Relaxed surfaces of NBSi2O4 (P63/m)

Miller indices refer to the conventional cell with roughly a = 13.3 Å, c = 5.3 Å. A slab's termination, or an adsorbate's site, needn't be the most stable one. Unless it was free, the lattice is the bulk crystal's, which may come from another functional.

A (10-10) slab (12 B, 12 N, 48 O and 24 Si atoms), relaxed in r2SCAN+rVV10:
96
Lattice="10.4267 0 0 0 13.2505 0 0 0 25.2325" pbc="T T F"
N 3.91 12.484 7.394
N 9.123 12.484 7.394
O 1.303 5.79 7.649
O 6.517 5.79 7.649
B 3.91 0.376 7.993
B 9.123 0.376 7.993
O 3.91 10.148 8.18
O 9.123 10.148 8.18
B 3.91 11.51 8.436
B 9.123 11.51 8.436
O 0.01 3.63 8.772
O 2.597 3.63 8.772
O 5.223 3.63 8.772
O 7.81 3.63 8.772
Si 1.303 4.602 8.802
Si 6.517 4.602 8.802
Si 1.303 6.964 8.834
Si 6.517 6.964 8.834
O 0.001 7.901 8.841
O 2.606 7.901 8.841
O 5.214 7.901 8.841
O 7.819 7.901 8.841
N 3.91 1.2 9.106
N 9.123 1.2 9.106
Si 3.91 8.818 9.104
Si 9.123 8.818 9.104
Si 3.91 2.93 9.397
Si 9.123 2.93 9.397
N 3.91 11.989 9.869
N 9.123 11.989 9.869
O 1.303 5.758 9.994
O 6.517 5.758 9.994
B 3.91 0.149 10.193
B 9.123 0.149 10.193
O 3.91 9.362 10.635
O 9.123 9.362 10.635
O 3.91 3.087 11.002
O 9.123 3.087 11.002
Si 3.91 10.881 11.202
Si 9.123 10.881 11.202
O 3.91 0.536 11.503
O 9.123 0.536 11.503
O 2.61 11.084 12.128
O 5.21 11.084 12.128
O 7.824 11.084 12.128
O 10.423 11.084 12.128
Si 3.91 2.007 12.212
Si 9.123 2.007 12.212
Si 1.303 11.244 13.021
Si 6.517 11.244 13.021
O 0.004 2.166 13.105
O 2.603 2.166 13.105
O 5.217 2.166 13.105
O 7.816 2.166 13.105
O 1.303 12.715 13.729
O 6.517 12.715 13.729
Si 1.303 2.37 14.03
Si 6.517 2.37 14.03
O 1.303 10.164 14.231
O 6.517 10.164 14.231
O 1.303 3.888 14.598
O 6.517 3.888 14.598
B 1.303 13.102 15.039
B 6.517 13.102 15.039
O 3.91 7.492 15.238
O 9.123 7.492 15.238
N 1.303 1.261 15.364
N 6.517 1.261 15.364
Si 1.303 10.321 15.836
Si 6.517 10.321 15.836
Si 1.303 4.433 16.128
Si 6.517 4.433 16.128
N 1.303 12.05 16.126
N 6.517 12.05 16.126
O -0.001 5.349 16.392
O 2.607 5.349 16.392
O 5.213 5.349 16.392
O 7.821 5.349 16.392
Si 3.91 6.286 16.399
Si 9.123 6.286 16.399
Si 3.91 8.649 16.43
Si 9.123 8.649 16.43
O 2.617 9.62 16.46
O 5.203 9.62 16.46
O 7.83 9.62 16.46
O 10.417 9.62 16.46
B 1.303 1.741 16.796
B 6.517 1.741 16.796
O 1.303 3.103 17.052
O 6.517 3.103 17.052
B 1.303 12.875 17.239
B 6.517 12.875 17.239
O 3.91 7.461 17.583
O 9.123 7.461 17.583
N 1.303 0.766 17.838
N 6.517 0.766 17.838

A (10-10) slab (6 B, 6 N, 24 O and 12 Si atoms), relaxed in r2SCAN+rVV10 with the first 26 atoms held:
48
Lattice="5.2134 0 0 0 13.2505 0 0 0 25.7417" pbc="T T F"
O 2.609 9.438 10.715
O 5.211 9.438 10.715
O 3.91 7.138 10.814
Si 1.303 4.085 10.987
Si 3.91 8.692 11.26
B 1.303 1.381 11.361
O 0.002 4.929 11.36
O 2.605 4.929 11.36
Si 3.91 5.789 11.713
O 1.303 2.681 11.813
B 1.303 12.211 11.953
N 1.303 0.344 12.367
O 3.91 8.706 12.889
O 1.303 11.17 12.852
N 3.91 6.281 13.375
B 3.91 7.665 13.789
O 3.91 3.945 13.928
Si 1.303 0.836 14.029
O 2.609 1.696 14.381
O 5.211 1.696 14.381
B 3.91 5.244 14.38
Si 1.303 11.183 14.481
Si 3.91 2.541 14.755
O 1.303 12.737 14.928
O 0.002 10.438 15.026
O 2.605 10.438 15.026
Si 3.91 1.848 6.775
O 2.634 2.069 7.789
O 5.186 2.069 7.789
O 1.303 12.163 8.351
O 1.303 10.674 8.525
Si 1.303 2.207 8.688
O 1.303 3.659 9.424
B 1.303 12.804 9.6
N 1.303 0.983 9.923
Si 1.303 10.235 10.167
N 1.303 11.854 10.631
N 3.91 8.022 15.111
Si 3.91 9.641 15.575
N 3.91 5.642 15.819
B 3.91 7.071 16.142
O 3.91 2.966 16.317
Si 3.91 4.418 17.053
O 3.91 9.202 17.217
O 3.91 7.713 17.391
O 0.027 4.557 17.953
O 2.579 4.557 17.953
Si 1.303 4.778 18.967
